Relaxed structures: amorphous Si83Mg17 oxynitride with 6% N

A learned potential made each cell by melting and quenching, and DFT then relaxed it at 0 K.

A cell of the glass, with its volume free (Mg6N4O60Si30), relaxed in r2SCAN+rVV10:
100
Lattice="11.0444 0 0 0 11.0444 0 0 0 11.0444" pbc="T T T"
Mg 10.159 5.145 0.027
O 10.904 3.189 0.124
O 7.12 6.064 0.095
O 9.956 9.392 0.237
O 6.611 8.661 0.252
Si 6.021 7.156 0.461
O 7.035 0.167 0.602
Mg 0.687 10.312 0.584
Si 5.906 10.037 0.737
Mg 8.939 10.894 0.854
O 10.066 6.715 1.048
O 10.643 0.808 1.246
O 4.263 3.464 1.37
Si 10.004 8.234 1.379
Si 0.168 2.327 1.48
O 1.74 2.486 1.926
O 5.688 7.058 2.004
O 0.423 8.768 2.051
Si 3.303 2.619 2.328
O 5.298 9.957 2.252
O 3.874 1.107 2.431
O 8.844 8.713 2.476
O 2.557 9.882 2.571
O 10.396 2.929 2.767
Si 3.97 10.627 2.895
Si 1.338 9.119 3.33
Si 5.621 7.114 3.573
O 3.598 3.38 3.756
O 5.332 5.575 3.962
O 4.289 7.873 4.05
Si 8.434 8.424 4.041
O 6.846 8.044 4.144
O 1.75 7.818 4.179
Si 9.916 2.865 4.305
Si 4.898 4.09 4.403
O 0.591 10.055 4.399
O 8.877 1.604 4.457
O 6.393 3.339 4.524
O 9.117 7.019 4.509
O 4.105 10.555 4.499
O 6.651 0.173 4.622
O 9.3 4.331 4.599
N 8.996 9.879 4.897
Si 3.078 7.561 5.043
Si 8.176 0.314 5.147
O 0.018 2.667 5.421
Si 8.958 5.658 5.432
Si 5.32 10.89 5.469
O 2.987 6.056 5.622
Si 10.598 10.011 5.655
Si 6.507 3.86 6.108
N 4.713 3.987 6.124
N 7.408 5.356 6.132
O 4.878 1.119 6.354
O 2.294 1.979 6.395
O 3.323 8.478 6.364
O 0.005 0.309 6.494
O 10.602 8.701 6.598
O 5.582 9.794 6.624
Si 0.655 1.84 6.673
O 9.989 6.037 6.655
O 8.159 0.505 6.775
O 5.677 7.268 6.821
Si 3.4 3.142 6.854
O 7.218 2.87 7.17
Si 2.652 5.817 7.186
Si 4.743 8.533 7.172
Si 7.009 6.509 7.339
O 2.293 4.25 7.375
Si 9.84 7.502 7.4
O 8.204 7.64 7.479
O 1.354 6.675 7.564
Si 7.577 1.467 7.913
Si 4.675 1.092 7.964
O 0.284 2.46 8.15
O 4.108 2.574 8.194
O 3.733 6.159 8.333
O 3.646 0.083 8.648
O 6.176 0.887 8.581
O 6.708 5.691 8.676
O 4.402 8.571 8.744
O 10.474 7.56 8.905
Si 0.853 6.794 9.117
O 8.413 1.591 9.274
Mg 1.519 3.699 9.314
Mg 9.842 2.85 9.463
Si 3.687 7.309 9.491
O 0.544 5.351 9.727
O 2.102 7.571 9.881
O 8.702 4.389 9.961
Si 7.134 4.843 10.029
O 3.13 3.987 10.186
Si 3.562 0.264 10.294
N 6.063 3.613 10.371
Mg 6.597 1.678 10.452
O 4.438 1.631 10.618
O 2.083 0.172 10.793
Si 4.441 3.35 10.774
O 4.597 6.939 10.751
O 4.576 10.197 10.893

A cell of the glass, with its volume free (Mg6N4O60Si30), relaxed in r2SCAN+rVV10:
100
Lattice="10.8602 0 0 0 10.8602 0 0 0 10.8602" pbc="T T T"
Si 0.037 0.164 0.13
Si 8.611 1.713 0.098
Si 5.109 2.44 0.068
Si 8.062 6.543 0.238
O 3.723 3.236 0.272
O 9.289 7.612 0.352
Si 1.848 8.718 0.434
Si 3.984 4.866 0.486
O 3.18 9.792 0.532
O 5.01 0.886 0.595
O 8.559 5.044 0.55
O 9.674 2.713 0.767
O 6.101 3.205 1.149
O 0.231 5.046 1.148
O 1.443 7.251 1.085
O 6.58 9.539 1.064
O 7.582 1.084 1.204
Si 9.727 4.218 1.336
O 7.053 6.937 1.424
Si 6.264 0.206 1.504
O 10.829 0.345 1.732
Mg 3.615 0.211 2.038
Si 6.879 8.357 2.131
N 4.447 5.049 2.159
O 1.493 9.151 2.205
Si 5.764 3.971 2.562
O 5.437 0.141 2.886
O 9.554 4.041 2.923
Si 1.302 7.546 2.923
Si 0.811 10.527 2.923
O 8.212 8.792 2.962
O 2.084 6.124 3.106
O 10.526 7.469 3.104
O 5.592 8.139 3.078
O 7.072 4.651 3.21
N 2.155 0.51 3.396
Si 3.452 5.437 3.519
O 5.281 2.936 3.723
Si 9.597 8.615 3.764
Si 8.43 4.279 4.037
O 10.501 9.971 3.953
O 3.077 4.08 4.343
O 1.812 8.18 4.417
O 4.302 6.407 4.602
Si 5.412 7.652 4.607
Mg 5.53 10.815 4.831
O 8.906 5.581 4.865
Si 2.394 0.762 5.027
O 8.298 3.013 5.012
Si 4.269 3.135 5.015
O 7.276 0.511 5.207
O 6.761 6.96 5.182
O 3.854 1.525 5.255
O 9.155 8.207 5.304
O 5.107 8.97 5.468
O 1.17 1.663 5.596
Si 8.285 6.813 5.669
Si 8.017 1.689 5.922
Si 2.065 8.672 5.944
O 2.533 10.249 5.886
O 4.733 3.902 6.301
O 9.527 1.136 6.429
Mg 3.881 5.637 6.713
Si 0.12 1.783 6.812
O 3.123 7.754 6.793
O 0.731 8.563 6.894
Mg 9.839 9.415 6.912
O 8.549 6.58 7.233
O 7.202 2.143 7.252
O 0.139 3.32 7.331
Mg 5.242 8.481 7.456
O 7.234 8.795 7.483
O 2.122 5.26 7.635
O 5.208 6.498 7.908
O 0.627 0.747 7.982
Mg 1.768 7.217 8.164
Si 1.351 3.984 8.259
Si 8.005 7.702 8.313
O 2.325 2.664 8.528
O 6.779 4.451 8.462
Si 6.859 2.868 8.624
O 9.426 8.512 8.759
O 3.019 0.094 8.981
Si 1.848 1.188 8.994
Si 6.048 5.768 9.055
O 5.021 9.293 9.186
O 5.499 2.37 9.377
N 7.337 6.798 9.59
O 7.981 2.47 9.713
O 0.698 4.417 9.666
O 0.412 6.854 9.706
O 2.563 8.317 9.732
Si 3.61 9.626 9.722
Si 10.308 8.146 10.093
O 9.45 0.461 10.357
O 5.2 5.341 10.383
O 1.207 1.171 10.489
N 0.413 9.416 10.615
Si 1.049 5.638 10.748
O 2.674 5.561 10.779

A cell of the glass, with its volume free (Mg6N4O60Si30), relaxed in r2SCAN+rVV10:
100
Lattice="11.1496 0 0 0 11.1496 0 0 0 11.1496" pbc="T T T"
O 7.3 7.759 0.007
O 2.292 8.557 0.09
O 5.303 0.904 0.242
O 2.715 3.343 0.408
Si 10.308 4.989 0.423
Si 0.768 9.154 0.401
O 4.813 7.58 0.539
Si 3.209 7.314 0.602
O 7.906 0.71 0.732
Si 1.254 3.019 1.026
Si 6.268 7.373 1.194
N 0.453 4.514 1.408
O 9.256 5.783 1.391
O 6.665 5.895 1.81
Si 5.019 0.873 1.875
O 0.557 9.029 1.992
Mg 5.798 3.854 2.074
O 3.511 1.3 2.158
O 4.116 4.667 2.161
O 2.858 7.028 2.155
O 1.196 2.15 2.399
O 7.807 3.75 2.424
Si 8.105 5.32 2.446
Mg 7.996 1.759 2.453
O 6.01 1.931 2.546
O 6.431 8.294 2.485
O 5.135 10.515 2.457
Si 0.447 5.198 3.006
Si 3.316 5.702 3.023
O 11.043 6.733 3.121
Si 2.388 1.485 3.295
Si 11.094 8.35 3.369
Si 5.74 9.387 3.42
O 1.931 5.144 3.629
N 9.786 9.33 3.803
O 8.857 0.754 3.933
O 10.724 4.177 3.918
O 8.285 5.924 3.946
O 1.994 0.081 3.974
O 4.237 6.183 4.255
Si 8.608 10.32 4.316
O 2.827 2.547 4.446
O 4.532 8.807 4.398
N 6.927 9.9 4.469
Mg 0.196 10.659 4.5
O 0.965 8.725 4.608
Mg 2.705 9.641 5.019
Si 4.27 7.371 5.318
Si 8.566 5.834 5.544
Si 10.755 4.123 5.562
Mg 9.269 1.291 5.938
O 10.124 5.609 5.929
Si 2.448 2.986 5.962
O 11.045 0.527 6.124
O 9.741 3.06 6.121
O 1.149 3.955 6.056
O 2.979 7.817 6.08
Si 6.92 10.19 6.138
O 8.503 10.623 6.091
O 7.622 4.645 6.184
O 5.495 6.959 6.263
O 8.085 7.162 6.322
O 5.828 0.13 6.631
O 3.773 3.736 6.591
O 2.197 1.662 6.847
Mg 1.233 8.234 6.762
O 1.867 10.156 6.777
Si 1.174 0.42 7.122
O 7.311 2.056 7.13
Si 6.724 7.484 7.135
O 6.664 9.076 7.247
Si 7.555 3.657 7.436
Si 6.128 1.115 7.862
Si 4.474 3.488 8.023
O 4.764 1.885 8.217
N 6.089 4.092 8.329
O 0.373 7.493 8.251
O 8.76 3.656 8.559
O 6.567 6.965 8.649
O 0.781 0.57 8.7
O 6.751 0.465 9.232
O 3.503 4.059 9.171
O 9.042 7.276 9.207
Si 10.653 7.214 9.519
O 9.712 1.343 9.745
Si 7.647 6.88 9.847
Si 8.998 2.776 9.903
Si 6.464 4.153 9.978
Si 0.131 0.84 10.137
O 10.8 5.742 10.245
O 7.499 5.317 10.345
O 7.297 2.679 10.372
Si 6.808 0.981 10.793
Si 3.57 4.422 10.761
O 10.863 8.25 10.755
O 3.044 5.945 10.876
O 0.63 2.128 10.971
O 5.224 4.142 11.033
O 9.579 3.614 11.105
O 0.46 10.692 11.064

A cell of the glass, with its volume free (Mg6N4O60Si30), relaxed in r2SCAN+rVV10:
100
Lattice="11.255 0 0 0 11.255 0 0 0 11.255" pbc="T T T"
Mg 3.419 2.819 0.105
O 10.676 6.798 0.532
Si 11.137 3.376 0.568
O 9.505 9.314 0.688
O 4.084 1.289 0.935
O 8.229 5.958 0.913
Si 6.574 6.269 0.856
O 3.949 4.37 1.137
O 0.959 8.934 1.057
Si 4.053 10.989 1.128
Si 10.72 8.272 1.185
O 6.238 7.76 1.397
O 5.452 10.242 1.448
O 10.405 2.235 1.462
O 0.777 4.383 1.456
O 0.8 0.297 1.55
Si 1.497 10.148 2.011
O 6.214 5.332 2.177
Si 6.054 9.038 2.328
Si 9.108 9.66 2.28
O 3.059 10.375 2.286
Si 10.814 0.957 2.364
Si 4.787 4.546 2.483
O 9.585 11.195 2.57
N 10.114 8.369 2.785
N 7.579 9.521 2.946
Si 0.37 4.798 2.989
Mg 8.361 5.176 3.175
O 5.288 3.224 3.311
O 10.186 4.233 3.346
O 0.415 6.386 3.301
O 3.814 5.444 3.467
O 0.888 9.946 3.477
O 7.888 3.313 3.741
O 11.198 1.408 3.923
O 1.515 4.045 3.857
N 5.433 8.9 3.982
Si 10.523 7.333 4.067
Si 6.461 3.517 4.433
Si 2.787 4.768 4.508
Si 6.915 9.724 4.489
N 9.183 6.502 4.625
O 6.638 0.051 4.724
Mg 9.518 3.117 4.809
Si 1.133 9.382 4.949
O 6.29 4.976 5.034
O 2.686 8.907 5.004
O 0.107 8.175 5.222
Si 4.274 8.709 5.211
O 3.589 3.632 5.312
Si 0.464 0.995 5.432
O 4.297 1.09 5.547
O 2.218 5.861 5.554
O 6.509 2.443 5.749
Si 5.886 0.94 5.822
O 1.798 1.785 5.831
O 7.713 9.172 5.791
O 0.721 10.701 5.831
O 4.4 7.247 6.03
Si 3.308 2.256 6.081
Si 8.95 5.921 6.164
O 10.459 1.629 6.299
O 8.744 4.319 6.261
O 4.725 9.771 6.341
Mg 5.811 5.756 6.677
Si 3.065 6.521 6.737
O 7.56 6.764 6.887
O 10.129 6.305 7.24
Si 7.72 8.395 7.222
O 6.211 0.349 7.307
Mg 7.517 3.281 7.421
O 3.679 2.624 7.609
O 3.853 5.391 7.591
O 2.187 7.521 7.573
Si 5.45 10.212 7.712
Si 10.337 1.914 7.97
O 5.903 4.141 7.979
O 9.087 8.527 8.065
O 6.478 9.003 8.09
O 8.874 2.337 8.276
O 0.482 2.814 8.289
Si 4.334 3.951 8.312
Si 10.001 7.246 8.545
O 4.357 10.57 8.8
O 10.905 0.755 9.052
Si 1.77 7.868 9.132
O 1.925 9.499 9.114
O 0.149 7.661 9.173
Si 0.929 1.718 9.45
O 2.309 0.871 9.47
Si 2.955 10.614 9.603
O 9.155 6.418 9.684
O 3.778 3.945 9.802
O 2.623 7.006 10.137
Mg 3.884 5.693 10.779
O 5.8 5.983 10.788
O 0.977 2.597 10.852
O 10.034 4.308 11.073
Si 9.522 5.857 11.145
O 3.341 10.275 11.105

A cell of the glass, with its volume free (Mg6N4O60Si30), relaxed in r2SCAN+rVV10:
100
Lattice="10.9827 0 0 0 10.9827 0 0 0 10.9827" pbc="T T T"
O 2.353 2.665 0.134
Mg 6.625 5.415 0.453
O 7.462 10.39 0.58
N 10.872 3.786 0.806
O 8.223 4.251 0.828
O 5.054 4.233 0.926
Si 9.735 5.087 0.905
Si 7.958 2.628 1.17
Si 2.317 2.147 1.703
O 0.823 1.481 1.828
O 6.846 8.314 1.924
O 9.207 1.998 1.951
O 3.417 1.06 2.099
O 6.677 2.384 2.095
Si 10.679 2.621 2.094
Si 7.008 9.937 2.066
O 5.442 10.425 2.164
O 9.483 5.947 2.258
Si 4.803 4.865 2.379
O 6.047 5.972 2.361
O 2.326 3.486 2.608
O 0.045 8.385 2.596
O 3.47 5.693 2.754
O 0.878 5.906 2.817
Si 10.582 6.924 3.026
Si 4.4 0.213 3.084
Si 6.303 7.405 3.12
Si 2.093 4.976 3.258
O 7.923 10.366 3.266
Si 6.071 2.547 3.598
O 10.83 3.172 3.615
O 5.067 3.812 3.566
O 4.926 7.91 3.793
O 5.203 1.253 4.028
Mg 1.077 9.179 3.98
O 3.571 10.133 4.041
O 7.368 7.271 4.273
O 9.955 7.139 4.536
O 1.518 1.239 4.577
O 7.263 2.831 4.626
Si 3.831 8.636 4.703
Mg 9.141 10.468 4.732
O 2.383 7.947 4.795
Si 0.054 2.087 4.853
O 1.928 4.841 4.853
O 9.747 1.24 5.052
Si 8.57 7.524 5.312
O 0.109 9.844 5.496
O 8.535 9.006 5.965
Si 2.064 1.621 6.102
Si 0.991 4.477 6.139
Si 7.16 2.898 6.241
O 10.501 5.121 6.215
N 0.819 2.813 6.272
O 4.252 8.564 6.295
O 3.545 2.166 6.379
O 8.262 6.413 6.44
O 5.703 3.547 6.61
O 7.238 1.396 6.849
O 8.37 3.76 6.812
Mg 2.33 7.305 6.751
O 1.865 0.292 6.992
Si 9.098 5.17 7.015
Si 0.728 10.072 6.959
O 1.834 5.36 7.221
O 5.747 10.386 7.379
Si 4.545 2.807 7.501
Si 4.894 9.076 7.711
N 1.376 8.752 7.757
Mg 8.782 9.59 7.839
O 10.517 10.772 7.984
Si 6.343 0.763 8.068
O 5.897 7.862 8.207
O 3.62 3.86 8.394
O 3.292 6.612 8.481
O 9.167 5.453 8.595
N 5.263 1.87 8.712
Si 2.501 5.039 8.74
O 3.766 9.442 8.805
O 9.348 8.166 8.906
O 7.561 0 8.973
Si 2.155 9.203 9.175
O 1.133 4.252 9.284
Si 6.008 6.785 9.416
Si 0.03 0.302 9.504
O 5.851 5.186 9.457
Si 9.037 6.778 9.543
O 0.252 1.889 9.702
O 1.397 10.494 9.861
Mg 4.674 3.632 10.102
Si 3.376 6.928 10.127
O 7.479 6.868 10.194
O 2.961 5.382 10.419
O 2.301 8.094 10.402
O 9.731 10.94 10.432
Si 8.162 0.305 10.472
Si 0.897 3.182 10.452
O 4.903 7.289 10.564
O 7.821 1.883 10.73
O 9.933 6.224 10.784

A cell of the glass, with its volume free (Mg7N4O61Si30), relaxed in r2SCAN+rVV10:
102
Lattice="11.3523 0 0 0 11.3523 0 0 0 11.3523" pbc="T T T"
O 11.126 7.565 0.28
O 4.255 10.202 0.257
Si 5.787 10.7 0.412
O 2.236 6.723 0.52
O 1.795 9.309 0.487
Si 2.712 10.645 0.48
O 7.087 3.513 0.696
Si 2.706 5.177 0.686
O 4.425 5.069 0.844
Si 1.217 7.88 0.955
Si 8.203 9.167 1.035
O 6.615 9.431 1.037
N 6.019 0.829 1.081
O 9.001 10.571 1.168
O 8.926 1.823 1.299
O 11.281 0.479 1.623
O 2.497 0.111 1.873
Si 9.684 0.481 1.935
Si 7.935 3.024 1.944
O 4.546 2.83 2.228
N 2.437 4.538 2.249
O 8.591 8.151 2.213
Si 4.127 4.364 2.351
Si 5.613 1.651 2.464
O 8.771 4.23 2.597
O 0.974 7.936 2.57
Si 1.142 0.376 2.739
O 6.984 2.359 3.071
O 9.527 0.413 3.528
O 4.95 5.096 3.543
O 10.125 6.233 3.531
O 4.917 0.79 3.642
Si 9.104 7.54 3.581
Mg 1.38 3.628 3.741
O 3.148 8.843 3.732
O 0.94 10.368 3.669
O 1.064 1.621 3.75
Si 1.53 8.871 3.757
Si 9.63 4.7 3.855
O 10.758 3.628 4.229
O 7.784 6.957 4.343
O 9.873 8.641 4.455
O 5.407 9.831 4.661
Mg 8.907 10.381 4.828
Mg 10.625 1.557 4.876
Si 4.24 8.774 4.942
Si 5.428 0.078 4.965
Si 4.977 5.656 5.055
O 4.753 7.261 5.059
O 6.897 0.623 5.318
O 8.879 4.829 5.32
O 1.147 8.223 5.254
O 1.45 4.614 5.533
Si 7.788 6.02 5.67
O 6.368 5.331 5.795
Mg 10.719 7.622 5.903
O 3.935 4.885 5.981
O 7.68 9.382 5.957
O 9.31 0.508 6.074
O 4.445 0.367 6.215
Mg 11.056 4.19 6.257
N 3.395 9.248 6.405
Si 7.869 0.988 6.57
Si 2.491 5.13 6.641
O 11.132 2.31 6.692
Si 2.058 8.263 6.683
O 7.873 2.568 6.966
O 10.807 6.001 7.038
O 2.369 6.732 6.995
N 8.318 6.871 7.066
Si 8.214 8.604 7.198
O 9.892 8.917 7.297
Si 3.877 10.656 7.297
O 1.032 8.898 7.75
O 7.319 0.262 7.921
O 2.33 4.336 8.036
Si 9.515 6.028 8.023
O 11.058 11.226 7.956
O 2.699 0.042 8.106
Si 10.975 1.506 8.081
Si 11.032 9.669 8.217
O 9.052 4.505 8.294
O 5.072 10.203 8.299
Si 8.38 3.019 8.457
O 7.485 9.073 8.584
Si 6.605 10.437 8.742
O 9.609 1.983 8.853
O 0.887 1.811 9.043
Si 2.32 1.112 9.291
O 3.389 2.312 9.395
Si 3.222 3.96 9.363
O 4.648 4.627 9.396
O 9.836 6.789 9.41
O 7.246 2.958 9.574
O 10.733 9.3 9.745
O 6.582 10.965 10.289
Si 10.102 7.988 10.464
O 2.24 0.24 10.634
Mg 5.919 4.273 10.724
O 2.311 4.383 10.68
Mg 7.283 1.663 11.037
O 8.665 8.399 11.053
